Relaxed structures: Fm-3m Au(110) on P-3m1 BaMg2P2(10-11)

9 cells of Au(110) on 3 of BaMg2P2(10-11), with [1-10] along [2-1-1-3]; the film is strained by +3.1% and −0.4% in the plane and −1.7% along its normal. The learned potential PET-MAD placed the film on the substrate, for up to three pairs of terminations. DFT then relaxed up to 6 Å on each side of the interface, with the rest of the substrate held and the rest of the film rigid, and the same atoms of each slab alone.

The interface (Au72Ba21Mg42P42), relaxed in r2SCAN+rVV10:
177
Lattice="2.175 8.4632 0 -13.0501 0 0 0 0 46.08" pbc="T T F"
Mg -8.7 3.185 6.512
Mg -4.349 3.185 6.512
Mg 0.001 3.185 6.512
P -10.873 4.409 6.906
P -6.523 4.409 6.906
P -2.173 4.409 6.906
Ba -8.697 6.896 7.014
Ba -4.348 6.896 7.014
Ba 0.003 6.896 7.014
P -8.7 0.82 7.355
P -4.35 0.82 7.355
P 0 0.82 7.355
Mg -10.874 1.991 8.179
Mg -6.524 1.991 8.179
Mg -2.174 1.991 8.179
Mg -10.875 4.851 9.493
Mg -6.525 4.851 9.493
Mg -2.175 4.851 9.493
P -8.701 6.1 10.247
P -4.351 6.1 10.247
P -0.001 6.1 10.247
Ba -8.7 0.071 10.499
Ba -4.35 0.071 10.499
Ba 0 0.071 10.499
P -10.876 2.526 10.712
P -6.526 2.526 10.712
P -2.176 2.526 10.712
Mg -8.7 3.758 11.457
Mg -4.35 3.758 11.457
Mg 0 3.758 11.457
Mg -8.7 6.539 12.879
Mg -4.35 6.539 12.879
Mg 0 6.539 12.879
P -10.875 7.778 13.665
P -6.525 7.778 13.665
P -2.175 7.778 13.665
Ba -10.875 1.756 13.854
Ba -6.525 1.756 13.854
Ba -2.175 1.756 13.854
P -8.7 4.196 14.043
P -4.35 4.196 14.043
P 0 4.196 14.043
Mg -10.875 5.435 14.83
Mg -6.525 5.435 14.83
Mg -2.175 5.435 14.83
Mg -10.875 8.216 16.252
Mg -6.525 8.216 16.252
Mg -2.175 8.216 16.252
P -10.875 0.991 17.039
P -6.525 0.991 17.039
P -2.175 0.991 17.039
Ba -8.7 3.432 17.228
Ba -4.35 3.432 17.228
Ba 0 3.432 17.228
P -10.875 5.873 17.417
P -6.525 5.873 17.417
P -2.175 5.873 17.417
Mg -8.7 7.112 18.203
Mg -4.35 7.112 18.203
Mg 0 7.112 18.203
Mg -10.875 1.43 19.626
Mg -6.525 1.43 19.626
Mg -2.175 1.43 19.626
P -8.7 2.668 20.412
P -4.35 2.668 20.412
P 0 2.668 20.412
Ba -10.875 5.109 20.601
Ba -6.525 5.109 20.601
Ba -2.175 5.109 20.601
P -8.7 7.55 20.79
P -4.35 7.55 20.79
P 0 7.55 20.79
Mg -8.7 0.326 21.577
Mg -4.35 0.326 21.577
Mg 0 0.326 21.577
Mg -8.7 3.107 22.999
Mg -4.35 3.107 22.999
Mg 0 3.107 22.999
P -6.532 4.348 23.734
P -10.892 4.343 23.844
P -2.173 4.35 23.79
Ba -8.703 6.802 23.976
Ba -4.348 6.801 23.989
Ba -0.005 6.791 24.019
P -4.352 0.736 24.143
P 0.023 0.747 24.153
P -8.699 0.754 24.166
Mg -2.171 1.938 24.826
Mg -6.516 1.967 24.847
Mg -10.854 1.983 24.937
Mg -6.464 4.833 26.264
Mg -2.143 4.831 26.371
Mg -10.844 4.824 26.459
P -4.388 6.024 27.149
P -8.71 6.083 27.104
P -2.1 2.43 27.3
P -6.417 2.514 27.334
P -0.069 6.02 27.352
Ba 2.126 8.45 27.4
Ba -4.434 0.062 27.501
Ba -6.52 8.455 27.477
P -10.721 2.446 27.562
Mg 0.113 3.484 28.227
Mg -4.135 3.663 28.208
Mg -8.323 3.815 28.318
Au -5.192 5.85 29.533
Au -9.207 6.507 29.507
Au -0.209 7.366 29.587
Au -10.937 0.996 29.701
Au -1.938 1.862 29.665
Au -6.066 2.724 29.771
Au -10.427 3.801 29.778
Au -1.395 4.885 29.807
Au -6.72 0.061 29.96
Au -4.22 0.903 30.998
Au -8.545 1.954 31.03
Au -3.695 3.803 31.007
Au -7.651 4.689 30.995
Au -7.007 7.596 30.995
Au 2.003 8.445 30.979
Au 0.307 2.888 31.065
Au 1.267 5.653 31.181
Au -2.893 6.691 31.181
Au -5.366 5.697 32.425
Au -9.364 6.608 32.4
Au -10.904 0.972 32.511
Au -1.94 1.888 32.512
Au -6 2.83 32.535
Au -0.421 7.55 32.475
Au -10.13 3.799 32.555
Au -1.268 4.745 32.582
Au -6.799 0.057 32.667
Au -0.219 0.013 33.923
Au -4.314 0.957 33.928
Au -8.476 1.934 33.938
Au 0.485 2.847 33.932
Au -3.649 3.802 33.928
Au -7.729 4.746 33.926
Au -7.04 7.538 33.935
Au 1.205 5.684 33.98
Au -2.92 6.608 33.98
Au -6.772 0.03 35.377
Au -10.88 0.97 35.377
Au -1.938 1.911 35.377
Au -6.047 2.851 35.377
Au -10.155 3.791 35.377
Au -1.213 4.732 35.377
Au -5.322 5.672 35.377
Au -9.43 6.612 35.377
Au -0.489 7.553 35.377
Au -0.246 0.03 36.749
Au -4.355 0.97 36.749
Au -8.463 1.911 36.749
Au 0.479 2.851 36.749
Au -3.63 3.791 36.749
Au -7.738 4.732 36.749
Au 1.204 5.672 36.749
Au -2.905 6.612 36.749
Au -7.013 7.553 36.749
Au -6.77 0.026 38.343
Au -10.879 0.966 38.343
Au -1.937 1.907 38.343
Au -6.045 2.847 38.343
Au -10.153 3.787 38.343
Au -1.212 4.728 38.343
Au -5.32 5.668 38.343
Au -9.428 6.608 38.343
Au -0.487 7.549 38.343
Au -0.244 0.025 39.537
Au -4.353 0.966 39.537
Au -8.461 1.906 39.537
Au 0.481 2.846 39.537
Au -3.627 3.787 39.537
Au -7.736 4.727 39.537
Au 1.206 5.667 39.537
Au -2.902 6.608 39.537
Au -7.011 7.548 39.537

The strained slab of Fm-3m Au(110) alone (Au72), relaxed in r2SCAN+rVV10:
72
Lattice="2.175 8.4632 0 -13.0501 0 0 0 0 23.04" pbc="T T F"
Au -6.771 0.038 6.664
Au -10.88 0.979 6.664
Au -1.938 1.919 6.664
Au -6.046 2.859 6.664
Au -10.155 3.8 6.664
Au -1.213 4.74 6.664
Au -5.321 5.68 6.664
Au -9.43 6.621 6.664
Au -0.488 7.561 6.664
Au -0.247 0.038 7.854
Au -4.355 0.979 7.854
Au -8.463 1.919 7.854
Au 0.478 2.859 7.854
Au -3.63 3.8 7.854
Au -7.738 4.74 7.854
Au 1.203 5.68 7.854
Au -2.905 6.621 7.854
Au -7.013 7.561 7.854
Au -6.775 0.038 9.432
Au -10.883 0.978 9.432
Au -1.941 1.919 9.432
Au -6.05 2.859 9.432
Au -10.158 3.799 9.432
Au -1.216 4.74 9.432
Au -5.325 5.68 9.432
Au -9.433 6.62 9.432
Au -0.491 7.561 9.432
Au -0.25 0.038 10.783
Au -4.358 0.978 10.783
Au -8.467 1.919 10.783
Au 0.475 2.859 10.783
Au -3.633 3.8 10.783
Au -7.742 4.74 10.783
Au 1.2 5.68 10.783
Au -2.908 6.62 10.783
Au -7.017 7.561 10.783
Au -6.775 0.038 12.258
Au -10.883 0.978 12.258
Au -1.942 1.919 12.258
Au -6.05 2.859 12.258
Au -10.158 3.799 12.258
Au -1.217 4.74 12.258
Au -5.325 5.68 12.258
Au -9.433 6.62 12.258
Au -0.492 7.561 12.258
Au -0.25 0.038 13.629
Au -4.358 0.978 13.629
Au -8.466 1.919 13.629
Au 0.475 2.859 13.629
Au -3.633 3.8 13.629
Au -7.741 4.74 13.629
Au 1.2 5.68 13.629
Au -2.908 6.62 13.629
Au -7.016 7.561 13.629
Au -6.773 0.034 15.224
Au -10.882 0.974 15.224
Au -1.94 1.915 15.224
Au -6.048 2.855 15.224
Au -10.157 3.796 15.224
Au -1.215 4.736 15.224
Au -5.323 5.676 15.224
Au -9.432 6.617 15.224
Au -0.49 7.557 15.224
Au -0.247 0.033 16.417
Au -4.356 0.974 16.417
Au -8.464 1.914 16.417
Au 0.478 2.854 16.417
Au -3.631 3.795 16.417
Au -7.739 4.735 16.417
Au 1.203 5.675 16.417
Au -2.906 6.616 16.417
Au -7.014 7.556 16.417
